Relaxed point defects in Mg5CdS6 (C2/m)

Each is one defect in a periodic cell, named by the atoms that it adds and removes. Nearby atoms may have rearranged, and its site needn't be the most stable one. Unless it was free, the lattice is the bulk crystal's, which may come from another functional.

Bi in place of one Mg atom (BiCd4Mg19S24, charge -3), loosely relaxed in r2SCAN:
48
Lattice="-5.3748 5.5714 6.0574 -5.3748 -5.5714 6.0574 7.4962 5.5714 6.0725" pbc="T T T"
Bi -1.057 2.938 3.71
S -3.124 -1.946 4.575
S -3.623 1.734 4.598
S -0.026 -0.097 4.672
S 1.032 3.679 4.882
Mg -2.183 0.04 5.951
Mg 4.251 3.722 6.028
Mg -2.344 3.768 6.091
Mg 1.078 1.688 6.162
S -4.144 -3.692 7.416
S -1.046 -1.931 7.53
S -4.165 -0.041 7.487
S -1.107 1.899 7.508
S -4.401 3.631 7.539
S -1.013 5.514 7.462
S 5.366 5.476 7.461
S 2.205 3.625 7.708
Mg -3.091 -1.915 8.91
Mg -3.251 1.829 9.033
Cd 0.003 0.002 9.073
Cd -6.465 0.068 9.093
Mg -0.043 3.689 9.067
Mg -6.485 3.775 9.074
Cd 3.244 5.498 9.083
Cd -3.353 5.637 9.073
Mg 0.027 7.371 9.075
Mg 3.212 1.869 9.168
S -2.242 3.668 10.455
S -8.892 0.017 10.643
S -2.092 0.113 10.615
S -5.344 1.906 10.597
S 1.063 1.939 10.608
S 0.951 5.468 10.63
S -1.947 7.351 10.579
S 1.029 9.219 10.587
Mg -1.14 5.527 12.018
Mg -7.499 1.788 12.05
Mg -1.082 1.787 12.065
Mg -4.289 3.714 12.088
Mg 1.964 7.345 12.141
Mg 2.037 0.049 12.155
Mg -4.272 0.144 12.16
Mg 2.002 3.693 12.257
S -0.366 3.664 13.321
S -3.319 1.903 13.585
S -3.195 5.559 13.599
S -0.069 7.441 13.619
Mg -2.199 3.673 15.16

Bi in place of one Mg atom (BiCd4Mg19S24, charge -2, atomic moments summing to 0.6 μB), loosely relaxed in r2SCAN:
48
Lattice="-5.3748 5.5714 6.0574 -5.3748 -5.5714 6.0574 7.4962 5.5714 6.0725" pbc="T T T"
Bi -1.066 2.819 3.32
S -3.148 -1.928 4.572
S -0.026 -0.1 4.673
S -3.521 1.838 4.682
S 0.747 3.622 4.944
Mg -2.155 0.004 6.012
Mg -2.297 3.745 6.073
Mg 4.258 3.718 6.057
Mg 1.106 1.664 6.192
S -4.149 -3.66 7.427
S -4.179 -0.038 7.497
S -1.125 1.916 7.505
S -1.04 5.517 7.483
S 5.362 5.489 7.464
S -1.062 -1.921 7.551
S -4.398 3.652 7.555
S 2.202 3.659 7.689
Mg -3.116 -1.888 9.028
Mg -3.264 1.844 9.027
Cd -0.004 -0.012 9.075
Cd -6.469 0.058 9.118
Mg 3.223 1.863 9.149
Mg -0.031 3.698 9.066
Mg -6.471 3.77 9.083
Cd -3.344 5.625 9.07
Cd 3.283 5.566 9.103
Mg 0.01 7.396 9.082
S -2.227 3.66 10.471
S -2.161 0.041 10.596
S -5.349 1.883 10.617
S 1.078 1.908 10.58
S 0.99 5.514 10.612
S -2 7.4 10.593
S 1.036 9.225 10.605
S -8.821 -0.007 10.676
Mg -1.111 1.744 12.009
Mg -1.125 5.574 12.011
Mg -7.484 1.811 12.072
Mg -4.282 3.708 12.093
Mg 2.074 3.721 12.141
Mg 2.058 0.036 12.164
Mg -4.265 0.096 12.198
Mg 1.989 7.37 12.177
S -0.368 3.633 13.23
S -3.31 1.897 13.607
S -3.172 5.544 13.621
S -0.071 7.435 13.63
Mg -2.21 3.689 15.164

Bi in place of one Mg atom (BiCd4Mg19S24, atomic moments summing to 0.5 μB), loosely relaxed in r2SCAN:
48
Lattice="-5.3748 5.5714 6.0574 -5.3748 -5.5714 6.0574 7.4962 5.5714 6.0725" pbc="T T T"
Bi -1.066 1.871 3.033
S -3.161 -1.893 4.56
S 0.075 3.764 4.636
S -0.025 -0.072 4.668
S -3.289 1.943 4.666
Mg 4.23 3.71 6.022
Mg -2.157 -0.017 6.099
Mg 1.07 1.838 6.098
Mg -2.168 3.775 6.112
S -4.228 -3.63 7.447
S 5.385 5.5 7.446
S -4.248 0 7.537
S -0.991 5.588 7.533
S -1.081 -1.889 7.565
S -1.117 1.913 7.554
S -4.353 3.688 7.552
S 2.096 3.652 7.554
Mg -3.184 -1.835 9.073
Cd -0.011 0.023 9.089
Cd -6.446 0.054 9.082
Mg -3.231 1.89 9.072
Mg 3.21 1.89 9.109
Mg -6.444 3.671 9.086
Mg -0.008 3.708 9.092
Cd -3.2 5.557 9.073
Cd 3.172 5.557 9.107
Mg -0.01 7.451 9.09
S -8.642 0 10.626
S -2.224 0.019 10.628
S -5.33 1.906 10.619
S 1.096 1.912 10.627
S -2.119 3.656 10.62
S -2.147 7.49 10.615
S 1.056 9.255 10.617
S 0.964 5.589 10.654
Mg -7.441 1.847 12.076
Mg -1.096 1.843 12.076
Mg 2.15 3.776 12.065
Mg -1.147 5.623 12.069
Mg -4.249 0.053 12.175
Mg -4.257 3.72 12.151
Mg 2.047 7.422 12.161
S -0.094 3.761 13.549
S -3.253 1.936 13.614
S -3.172 5.595 13.612
S -0.062 7.488 13.62
Mg -2.213 3.741 15.165
Mg -3.234 5.554 18.132

Bi in place of one Mg atom (BiCd8Mg39S48, charge +1), relaxed in r2SCAN:
96
Lattice="-4.3141 0 12.1224 6.4355 -11.1427 0.0075 6.4355 11.1427 0.0075" pbc="T T T"
S 4.209 -7.394 1.432
S 10.735 -0.084 1.417
S 1.136 1.909 1.42
S 7.551 -5.586 1.489
S 4.25 -3.658 1.493
S 1.035 -1.885 1.499
S 7.471 -1.914 1.499
S 4.355 0.002 1.475
S 7.491 1.899 1.509
S 4.276 3.67 1.489
S 7.554 5.583 1.484
S 4.252 7.461 1.494
Bi 5.356 -9.273 3.037
Cd 5.357 -5.513 3.038
Mg 2.139 -3.704 3.034
Mg 8.575 -3.704 3.042
Mg 5.357 -1.866 3.038
Cd 2.185 -0.028 3.031
Cd 8.529 -0.027 3.045
Mg 5.357 1.866 3.038
Mg 2.201 3.739 3.03
Mg 8.513 3.739 3.046
Cd 5.357 5.571 3.038
Mg 5.358 9.21 3.039
S 6.506 -7.394 4.644
S 3.162 -5.586 4.587
S 6.464 -3.659 4.582
S 3.243 -1.914 4.578
S 9.679 -1.885 4.578
S 6.359 0.003 4.601
S 3.223 1.899 4.567
S 6.438 3.669 4.587
S 3.16 5.583 4.592
S 6.463 7.46 4.582
S -0.021 -0.082 4.658
S 9.578 1.909 4.657
Mg 4.254 -7.381 6.125
Mg 4.289 -3.736 6.073
Mg 1.099 -1.896 6.109
Mg 7.49 -1.828 6.079
Mg 4.271 -0.01 6.073
Mg 1.096 1.834 6.114
Mg 7.419 1.835 6.124
Mg 4.271 3.74 6.073
Mg 1.098 5.64 6.114
Mg 7.492 5.563 6.077
Mg 4.288 7.412 6.07
Mg 4.27 11.109 6.12
S -1.112 1.9 7.545
S 2.09 -7.475 7.57
S 5.409 -5.566 7.552
S 2.113 -3.691 7.566
S -1.111 -1.909 7.562
S 5.318 -1.902 7.567
S 2.191 -0.009 7.552
S 8.609 0 7.564
S 5.301 1.901 7.574
S 2.108 3.679 7.564
S 5.399 5.574 7.552
S 2.112 7.49 7.563
Mg 3.2 -9.279 9.099
Cd 3.2 -5.586 9.099
Mg -0.016 -3.706 9.096
Mg 6.416 -3.706 9.103
Mg 3.2 -1.876 9.1
Cd -0.011 -0.004 9.089
Cd 6.411 -0.004 9.109
Mg 3.2 1.867 9.099
Mg -0.008 3.711 9.091
Mg 6.408 3.711 9.108
Cd 3.2 5.582 9.099
Mg 3.201 9.283 9.1
S 4.31 -7.475 10.629
S 0.992 -5.566 10.647
S 4.287 -3.692 10.632
S 1.081 -1.902 10.631
S 7.511 -1.909 10.636
S -2.209 0.002 10.635
S 4.209 -0.007 10.647
S 1.099 1.901 10.625
S 4.292 3.679 10.635
S 1.001 5.574 10.646
S 4.289 7.489 10.635
S 7.512 1.9 10.653
Mg 2.145 -7.381 12.074
Mg 2.111 -3.735 12.126
Mg 5.3 -1.897 12.088
Mg -1.091 -1.828 12.118
Mg 2.129 -0.01 12.125
Mg -1.019 1.835 12.075
Mg 5.305 1.834 12.086
Mg 2.129 3.74 12.125
Mg -1.092 5.563 12.122
Mg 5.302 5.639 12.085
Mg 2.112 7.412 12.128
Mg 2.13 11.109 12.078

Bi in place of one Mg atom (BiCd4Mg19S24, charge +1), loosely relaxed in HSE06:
48
Lattice="-5.3748 5.5714 6.0574 -5.3748 -5.5714 6.0574 7.4962 5.5714 6.0725" pbc="T T T"
Bi -1.068 1.847 3.026
S -3.175 -1.909 4.553
S -3.276 1.904 4.629
S 0.07 3.711 4.622
S -0.019 -0.083 4.659
Mg 4.241 3.686 6.019
Mg -2.153 -0.045 6.108
Mg 1.077 1.816 6.11
Mg -2.166 3.754 6.109
Mg 1.113 5.598 6.108
S -4.239 -3.668 7.476
S -4.257 -0.024 7.53
S -1.116 1.894 7.545
S 5.375 5.492 7.464
S -1.006 5.562 7.532
S -1.085 -1.926 7.559
S 2.116 3.645 7.56
S -4.339 3.662 7.556
Mg -3.181 -1.844 9.073
Cd -6.444 0.032 9.082
Cd -0.009 -0.002 9.09
Mg -3.226 1.848 9.076
Mg 3.205 1.849 9.104
Mg -6.445 3.652 9.082
Mg -0.01 3.684 9.088
Cd -3.192 5.53 9.073
Cd 3.173 5.527 9.108
Mg -0.01 7.417 9.09
S -8.631 -0.024 10.634
S -2.217 -0.014 10.637
S -5.333 1.893 10.621
S 1.095 1.895 10.635
S -2.135 3.646 10.62
S 0.984 5.561 10.647
S -2.162 7.462 10.61
S 1.066 9.216 10.62
Mg -7.447 1.819 12.074
Mg -1.098 1.815 12.067
Mg 2.148 3.754 12.07
Mg -1.134 5.6 12.069
Mg -4.259 3.685 12.161
Mg 2.053 7.39 12.163
S -3.232 1.887 13.628
S -0.091 3.712 13.555
S -3.176 5.558 13.597
S -0.062 7.464 13.617
Mg -2.214 3.728 15.163
Mg -3.24 5.526 18.127

Bi in place of one Mg atom (BiCd4Mg19S24, atomic moments summing to 0.7 μB), relaxed in HSE06:
48
Lattice="-5.3748 5.5714 6.0574 -5.3748 -5.5714 6.0574 7.4962 5.5714 6.0725" pbc="T T T"
Bi -1.078 1.839 3.028
S -3.17 -1.885 4.516
S 0.072 3.717 4.644
S -0.02 -0.088 4.686
S -3.468 1.893 4.773
Mg -5.331 -1.848 6.018
Mg 4.236 3.693 6.015
Mg -2.183 -0.009 6.083
Mg 1.075 1.823 6.114
Mg -2.184 3.721 6.086
Mg 1.118 5.581 6.111
S -4.047 -3.677 7.334
S 5.375 5.483 7.437
S -0.98 5.542 7.533
S -1.055 -1.899 7.558
S -4.258 -0.056 7.568
S -1.113 1.894 7.557
S -4.345 3.686 7.59
S 2.128 3.651 7.571
Mg -3.196 -1.885 9.042
Cd -3.224 5.577 9.042
Cd -6.445 -0.002 9.082
Cd -0.009 -0.009 9.09
Mg -3.223 1.852 9.069
Mg 3.206 1.852 9.108
Mg -6.445 3.676 9.081
Mg -0.01 3.701 9.089
Cd 3.208 5.578 9.138
Mg -0.01 7.42 9.088
S -8.633 -0.057 10.596
S -2.226 -0.006 10.634
S -5.322 1.889 10.605
S 1.096 1.895 10.621
S -2.148 3.649 10.61
S 0.96 5.543 10.643
S -2.168 7.457 10.604
S 1.035 9.243 10.62
Mg -7.383 1.822 12.038
Mg -10.709 -0.011 12.081
Mg -1.093 1.823 12.066
Mg -1.138 5.581 12.066
Mg -4.255 3.692 12.164
Mg 1.991 7.393 12.196
S -0.089 3.719 13.533
S -3.226 1.884 13.632
S -3.166 5.563 13.6
S -0.07 7.459 13.629
Mg -2.196 3.684 15.194

Bi in place of one Mg atom (BiCd4Mg19S24, charge -1), relaxed in HSE06:
48
Lattice="-5.3748 5.5714 6.0574 -5.3748 -5.5714 6.0574 7.4962 5.5714 6.0725" pbc="T T T"
Bi -1.068 2.609 3.023
S -3.152 -1.887 4.568
S -3.276 2.014 4.613
S -0.011 -0.088 4.673
S 0.346 3.586 5.039
Mg -2.1 0.008 6.049
Mg 4.256 3.695 6.088
Mg -2.126 3.783 6.146
Mg 1.132 1.702 6.22
Mg 1.095 5.632 6.166
S -4.177 0.008 7.45
S 5.365 5.482 7.449
S -4.24 -3.556 7.496
S -4.367 3.685 7.54
S -1.086 -1.908 7.571
S -1.128 1.889 7.601
S -1.06 5.599 7.574
S 2.189 3.686 7.692
Mg -3.272 1.868 9.042
Mg -3.177 -1.828 9.099
Cd -6.445 -0.069 9.079
Cd -0.011 -0.014 9.09
Mg 3.252 1.867 9.138
Mg -6.447 3.745 9.083
Mg -0.01 3.706 9.09
Cd -3.332 5.613 9.079
Cd 3.313 5.615 9.1
Mg -0.01 7.445 9.09
S -2.21 3.687 10.49
S -2.242 -0.02 10.614
S -5.359 1.848 10.601
S 1.108 1.889 10.582
S 1.038 5.597 10.608
S -2.098 7.468 10.614
S 1.066 9.236 10.607
S -8.712 0.007 10.715
Mg -1.153 1.701 11.959
Mg 2.106 3.784 12.035
Mg -1.117 5.631 12.014
Mg 2.08 0.006 12.13
Mg -7.464 1.855 12.073
Mg -4.278 3.696 12.092
Mg 2.07 7.427 12.163
S -0.375 3.584 13.145
S -3.3 1.895 13.624
S -3.155 5.552 13.624
S -0.036 7.419 13.635
Mg -2.217 3.741 15.135

Bi in place of one Mg atom (BiCd4Mg19S24, charge -3), loosely relaxed in HSE06:
48
Lattice="-5.3748 5.5714 6.0574 -5.3748 -5.5714 6.0574 7.4962 5.5714 6.0725" pbc="T T T"
Bi -1.042 2.95 3.71
S -3.126 -1.949 4.583
S -3.612 1.738 4.59
S -0.029 -0.092 4.67
S 1.047 3.671 4.884
Mg -2.181 0.047 5.946
Mg 4.245 3.724 6.024
Mg -2.332 3.77 6.089
Mg 1.074 1.681 6.169
S -4.15 -3.693 7.416
S -1.046 -1.938 7.529
S -4.165 -0.042 7.48
S -1.103 1.895 7.515
S -4.397 3.625 7.536
S -1.013 5.516 7.462
S 5.359 5.47 7.456
S 2.204 3.622 7.703
Mg -3.098 -1.917 8.891
Mg -3.25 1.823 9.034
Cd 0.002 -0.002 9.075
Cd -6.465 0.074 9.09
Mg -0.046 3.696 9.068
Mg -6.488 3.779 9.076
Cd 3.245 5.495 9.079
Cd -3.359 5.64 9.078
Mg 0.031 7.368 9.077
Mg 3.207 1.871 9.172
S -2.25 3.666 10.451
S -8.891 0.017 10.645
S -2.098 0.109 10.619
S -5.35 1.912 10.596
S 1.061 1.949 10.612
S 0.956 5.461 10.638
S -1.946 7.354 10.579
S 1.03 9.217 10.588
Mg -1.141 5.52 12.015
Mg -7.5 1.785 12.052
Mg -1.083 1.783 12.058
Mg -4.287 3.722 12.087
Mg 1.962 7.346 12.135
Mg 2.033 0.048 12.152
Mg -4.282 0.155 12.158
Mg 1.995 3.693 12.268
S -0.364 3.649 13.327
S -3.315 1.916 13.586
S -3.192 5.555 13.604
S -0.068 7.443 13.621
Mg -2.189 3.679 15.168

Bi in place of one Mg atom (BiCd4Mg19S24, charge -2, atomic moments summing to 0.6 μB), loosely relaxed in HSE06:
48
Lattice="-5.3748 5.5714 6.0574 -5.3748 -5.5714 6.0574 7.4962 5.5714 6.0725" pbc="T T T"
Bi -1.055 2.834 3.31
S -3.149 -1.931 4.576
S -0.026 -0.094 4.671
S -3.499 1.85 4.677
S 0.751 3.603 4.942
Mg -2.152 0.006 6.009
Mg -2.298 3.749 6.083
Mg 4.256 3.722 6.054
Mg 1.107 1.655 6.196
S -4.157 -3.657 7.433
S -4.178 -0.046 7.491
S -1.125 1.917 7.505
S -1.043 5.52 7.481
S 5.358 5.491 7.464
S -1.062 -1.923 7.554
S -4.399 3.648 7.557
S 2.204 3.66 7.687
Mg -3.118 -1.886 9.022
Mg -3.262 1.838 9.027
Cd -0.004 -0.015 9.078
Cd -6.473 0.067 9.119
Mg -0.032 3.705 9.063
Mg -6.475 3.777 9.086
Cd -3.347 5.624 9.072
Cd 3.289 5.564 9.103
Mg 0.014 7.393 9.083
Mg 3.216 1.864 9.152
S -2.232 3.659 10.468
S -2.164 0.038 10.594
S -5.352 1.882 10.617
S 1.074 1.916 10.581
S 0.997 5.51 10.616
S -2.001 7.403 10.589
S 1.04 9.221 10.606
S -8.824 -0.012 10.685
Mg -1.114 1.736 12
Mg -1.125 5.571 12.004
Mg -7.485 1.812 12.077
Mg -4.282 3.713 12.093
Mg 2.066 3.72 12.146
Mg 2.053 0.039 12.166
Mg -4.268 0.097 12.2
Mg 1.993 7.368 12.169
S -0.372 3.616 13.228
S -3.306 1.903 13.609
S -3.172 5.541 13.621
S -0.068 7.434 13.631
Mg -2.204 3.694 15.167

V in place of one Mg atom (Cd4Mg19S24V, charge +3), loosely relaxed in r2SCAN:
48
Lattice="-5.3748 5.5714 6.0574 -5.3748 -5.5714 6.0574 7.4962 5.5714 6.0725" pbc="T T T"
Mg -1.088 1.803 3.124
S -3.221 -1.905 4.543
S -3.207 1.925 4.543
S 0.011 3.683 4.507
S -0.012 0.007 4.552
Mg -2.166 -0.018 6.002
Mg -2.148 3.735 6.043
Mg -5.361 1.846 6.052
Mg 1.058 1.84 6.062
Mg 4.256 3.732 6.07
Mg -5.364 5.449 6.066
S -4.412 -3.517 7.407
S -4.363 -0.183 7.369
S -1.157 -1.889 7.493
S 2.091 3.672 7.545
S -1.059 5.6 7.538
S 5.431 5.61 7.528
S -1.128 1.873 7.572
S -4.29 3.661 7.567
Cd -0.056 -0.055 9.019
Mg -0.036 3.74 9.029
Mg -0.084 7.523 8.995
Mg -3.216 -1.829 9.096
Mg 3.276 1.891 9.05
Mg -6.43 3.706 9.072
Cd -3.185 5.492 9.137
Cd 3.231 5.556 9.087
Cd -6.42 0.086 9.162
Mg -3.16 1.956 9.16
S -8.676 0.011 10.638
S -2.2 0.013 10.607
S -5.289 1.923 10.609
S -2.138 7.458 10.571
S 1.012 9.233 10.639
S 1.173 2.047 10.729
S -2.045 3.679 10.703
S 1.103 5.394 10.78
Mg -7.472 1.859 12.03
Mg -4.309 0.004 12.123
Mg -1.187 1.758 12.14
Mg -4.288 3.748 12.142
Mg -1.136 5.669 12.09
V 1.873 3.61 12.268
S 0.055 3.659 13.542
S -0.023 7.437 13.603
S -3.262 1.904 13.671
S -3.18 5.57 13.652
Mg -2.303 3.715 15.26

V in place of one Mg atom (Cd4Mg19S24V, charge +1, atomic moments summing to 1.8 μB), loosely relaxed in r2SCAN:
48
Lattice="-5.3748 5.5714 6.0574 -5.3748 -5.5714 6.0574 7.4962 5.5714 6.0725" pbc="T T T"
Mg -1.078 1.875 3.036
S -3.206 -1.888 4.545
S -3.204 1.891 4.547
S 0.019 3.68 4.534
S -0.056 0.001 4.586
Mg -2.148 3.718 6.046
Mg -2.151 0.001 6.05
Mg 1.062 1.851 6.059
Mg 4.273 3.717 6.073
S -4.364 -3.734 7.491
S -4.228 0.004 7.529
S -4.367 3.738 7.489
S -1.05 5.573 7.493
S 5.458 5.574 7.497
S -1.119 -1.911 7.568
S -1.118 1.912 7.568
S 2.104 3.681 7.585
Mg -3.214 -1.83 9.113
Cd -6.424 0.002 9.057
Cd -0.032 0 9.073
Mg -3.213 1.834 9.114
Mg 3.202 1.874 9.082
Mg -6.455 3.7 9.094
Mg -0.038 3.739 9.064
Cd -3.22 5.574 9.103
Cd 3.172 5.573 9.12
Mg -0.038 7.405 9.064
S -5.356 1.895 10.591
S -2.134 3.662 10.608
S 0.976 5.571 10.648
S -2.133 7.485 10.607
S -8.711 0.001 10.678
S -2.202 0.002 10.684
S 1.114 1.838 10.686
S 1.111 9.308 10.685
Mg -4.314 0.002 12.117
V 2.122 0.001 12.124
Mg -7.525 1.856 12.103
Mg -1.103 1.858 12.131
Mg -4.314 3.722 12.117
Mg 2.122 3.751 12.127
Mg -1.101 5.573 12.126
Mg 2.121 7.395 12.123
S -3.271 1.894 13.642
S -0.048 3.684 13.63
S -3.197 5.573 13.59
S -0.046 7.462 13.631
Mg -2.175 3.699 15.141

V in place of one Mg atom (Cd4Mg19S24V, charge -1, atomic moments summing to 3 μB), loosely relaxed in r2SCAN:
48
Lattice="-5.3748 5.5714 6.0574 -5.3748 -5.5714 6.0574 7.4962 5.5714 6.0725" pbc="T T T"
Mg -1.071 1.873 3.022
S -3.215 -1.918 4.569
S -0.093 -0.009 4.592
S -3.194 1.908 4.552
S 0.032 3.663 4.566
Mg -2.171 -0.007 6.058
Mg 1.061 1.838 6.054
Mg -2.153 3.734 6.058
Mg 4.278 3.733 6.064
S -4.349 -3.656 7.536
S -1.117 -1.908 7.544
S -4.238 0 7.532
S -4.336 3.642 7.539
S -1.008 5.58 7.524
S 5.409 5.565 7.537
S -1.122 1.911 7.554
S 2.09 3.665 7.556
Mg -3.235 -1.875 9.076
Cd -6.452 -0.003 9.073
Cd -0.02 -0.006 9.079
Mg -3.229 1.883 9.096
Mg 3.197 1.874 9.095
Mg -6.442 3.699 9.069
Mg -0.019 3.705 9.1
Cd -3.237 5.57 9.093
Cd 3.198 5.569 9.101
Mg -0.025 7.451 9.082
S -8.662 -0.01 10.638
S -2.232 0.007 10.643
S -5.356 1.909 10.614
S 1.094 1.909 10.629
S -2.127 3.666 10.639
S 0.985 5.576 10.64
S -2.125 7.49 10.629
S 1.079 9.229 10.629
Mg -10.746 -0.001 12.112
Mg -4.31 0.003 12.114
Mg -7.542 1.836 12.122
Mg -1.086 1.84 12.113
Mg -4.313 3.73 12.113
V 2.12 3.735 12.122
Mg -1.085 5.569 12.118
Mg 2.118 7.397 12.122
S -3.27 1.914 13.618
S -0.041 3.658 13.606
S -3.175 5.568 13.59
S -0.059 7.48 13.622
Mg -2.182 3.699 15.162

V in place of one Mg atom (Cd4Mg19S24V, atomic moments summing to 2.6 μB), relaxed in r2SCAN:
48
Lattice="-5.3748 5.5714 6.0574 -5.3748 -5.5714 6.0574 7.4962 5.5714 6.0725" pbc="T T T"
Mg -1.075 1.862 3.016
S -3.199 -1.9 4.557
S -0.067 0.001 4.583
S -3.199 1.903 4.557
S 0.022 3.661 4.56
Mg -2.157 0.001 6.05
Mg 1.061 1.83 6.059
Mg -2.168 3.745 6.057
Mg 4.291 3.745 6.063
S -4.335 -3.692 7.539
S -4.246 0.002 7.523
S -4.336 3.694 7.54
S -1.026 5.573 7.532
S 5.41 5.573 7.538
S -1.117 -1.906 7.553
S -1.116 1.909 7.552
S 2.1 3.661 7.559
Mg -3.235 -1.867 9.086
Cd -6.448 0.002 9.084
Cd -0.019 0.002 9.083
Mg -3.235 1.87 9.086
Mg 3.198 1.862 9.103
Mg -6.45 3.712 9.073
Mg -0.017 3.704 9.09
Cd -3.233 5.573 9.093
Cd 3.196 5.572 9.092
Mg -0.017 7.441 9.09
S -8.662 0.002 10.638
S -2.226 0.001 10.644
S -5.353 1.913 10.617
S 1.084 1.88 10.637
S -2.136 3.666 10.624
S -2.136 7.48 10.623
S 1.083 9.267 10.637
S 0.994 5.573 10.654
Mg -4.313 0.002 12.117
V 2.122 0.002 12.124
Mg -7.543 1.83 12.114
Mg -1.084 1.83 12.119
Mg -4.314 3.744 12.117
Mg 2.122 3.721 12.125
Mg -1.095 5.573 12.126
Mg 2.122 7.425 12.124
S -3.274 1.913 13.617
S -0.053 3.672 13.619
S -3.185 5.573 13.594
S -0.053 7.474 13.62
Mg -2.177 3.713 15.161

V in place of one Mg atom (Cd4Mg19S24V, charge +2, atomic moments summing to 1 μB), loosely relaxed in r2SCAN:
48
Lattice="-5.3748 5.5714 6.0574 -5.3748 -5.5714 6.0574 7.4962 5.5714 6.0725" pbc="T T T"
Mg -1.097 1.858 3.054
S -0.053 -0.006 4.544
S -3.32 -1.908 4.625
S -3.209 1.916 4.55
S 0.021 3.673 4.552
Mg -2.152 0.017 6.031
Mg 1.061 1.832 6.058
Mg -2.14 3.731 6.055
Mg 4.261 3.729 6.063
S -4.317 -0.117 7.432
S -4.381 -3.571 7.476
S -1.156 -1.895 7.502
S -1.046 5.593 7.548
S 5.419 5.568 7.533
S -1.119 1.87 7.575
S -4.289 3.668 7.554
S 2.1 3.674 7.567
Cd -0.05 -0.054 9.044
Mg -6.397 3.709 9.036
Mg -0.06 7.498 9.033
Mg -3.211 -1.853 9.118
Cd -6.465 0.023 9.115
Mg -3.191 1.926 9.144
Mg 3.22 1.857 9.061
Mg -0.043 3.718 9.057
Cd -3.201 5.519 9.13
Cd 3.213 5.594 9.061
S -8.673 -0.002 10.641
S -2.205 0.021 10.626
S -5.347 1.918 10.592
S -2.135 7.443 10.6
S 1.036 9.24 10.622
S 1.129 1.999 10.697
S -2.098 3.679 10.674
S 1.063 5.455 10.741
Mg -4.313 0.008 12.116
Mg -7.502 1.826 12.08
Mg -4.315 3.74 12.117
V 2.121 3.661 12.122
Mg -1.101 5.591 12.145
Mg 2.122 7.435 12.123
Mg 2.122 11.07 12.125
Mg -1.125 1.826 12.151
S 0.068 3.665 13.548
S -3.279 1.918 13.64
S -3.199 5.564 13.631
S -0.04 7.487 13.625
Mg -2.232 3.708 15.199

V in place of one Mg atom (Cd4Mg19S24V, charge +3), relaxed in HSE06:
48
Lattice="-5.3748 5.5714 6.0574 -5.3748 -5.5714 6.0574 7.4962 5.5714 6.0725" pbc="T T T"
Mg -1.076 1.791 3.124
S -3.204 1.933 4.533
S 0.009 3.682 4.504
S -3.24 -1.912 4.557
S -0.007 0.004 4.562
Mg -2.171 -0.02 5.994
Mg -2.147 3.736 6.043
Mg -5.356 1.838 6.055
Mg 1.056 1.844 6.062
Mg 4.253 3.731 6.076
Mg -5.363 5.459 6.065
S -4.378 -0.219 7.34
S -4.419 -3.492 7.39
S -1.158 -1.891 7.487
S 2.091 3.671 7.544
S -1.062 5.604 7.537
S 5.43 5.61 7.525
S -1.129 1.873 7.577
S -4.297 3.66 7.567
Cd -0.058 -0.063 9.011
Mg -0.032 3.745 9.028
Mg -0.089 7.527 8.987
Mg -3.221 -1.826 9.091
Mg 3.28 1.892 9.051
Mg -6.439 3.71 9.077
Cd -3.184 5.489 9.141
Cd 3.237 5.551 9.087
Cd -6.409 0.096 9.167
Mg -3.156 1.967 9.168
S -8.669 0.006 10.635
S -2.201 0.012 10.604
S -5.287 1.931 10.611
S -2.141 7.465 10.564
S 1.007 9.229 10.645
S 1.186 2.071 10.742
S -2.039 3.677 10.711
S 1.121 5.368 10.802
Mg -7.474 1.859 12.023
Mg -4.31 0.003 12.123
Mg -1.187 1.744 12.136
Mg -4.283 3.747 12.147
Mg -1.133 5.683 12.081
V 1.848 3.604 12.278
S 0.071 3.654 13.53
S -3.174 5.572 13.649
S -0.019 7.437 13.604
S -3.254 1.909 13.678
Mg -2.319 3.721 15.272

V in place of one Mg atom (Cd4Mg19S24V, charge +2, atomic moments summing to 1 μB), relaxed in HSE06:
48
Lattice="-5.3748 5.5714 6.0574 -5.3748 -5.5714 6.0574 7.4962 5.5714 6.0725" pbc="T T T"
Mg -1.095 1.86 3.054
S -0.059 -0.002 4.549
S -3.209 1.913 4.543
S -3.349 -1.911 4.645
S 0.025 3.672 4.553
Mg -2.154 0.016 6.036
Mg -2.139 3.732 6.045
V -5.373 -1.911 6.058
Mg 1.061 1.838 6.058
Mg 4.261 3.732 6.073
S -4.327 -0.136 7.412
S -4.393 -3.55 7.459
S -1.152 -1.902 7.508
S -4.291 3.666 7.549
S -1.05 5.592 7.545
S 5.418 5.573 7.535
S -1.121 1.877 7.578
S 2.096 3.673 7.565
Cd -0.047 -0.05 9.042
Mg -6.395 3.713 9.032
Mg -0.058 7.493 9.03
Mg -3.217 -1.848 9.116
Cd -6.463 0.016 9.113
Mg -3.193 1.924 9.147
Mg 3.216 1.859 9.062
Mg -0.036 3.723 9.059
Cd -3.204 5.521 9.133
Cd 3.21 5.588 9.06
S -8.67 0 10.637
S -2.203 0.021 10.627
S -5.356 1.918 10.591
S -2.133 7.45 10.598
S 1.037 9.236 10.627
S 1.14 2.025 10.718
S -2.101 3.673 10.669
S 1.077 5.432 10.764
Mg -4.313 0.004 12.116
Mg -7.506 1.824 12.08
Mg -4.314 3.741 12.115
Mg -1.097 5.591 12.14
Mg 2.122 7.425 12.124
Mg 2.123 11.074 12.123
Mg -1.123 1.824 12.15
S 0.092 3.66 13.528
S -3.272 1.919 13.639
S -3.195 5.569 13.623
S -0.041 7.485 13.631
Mg -2.235 3.712 15.201
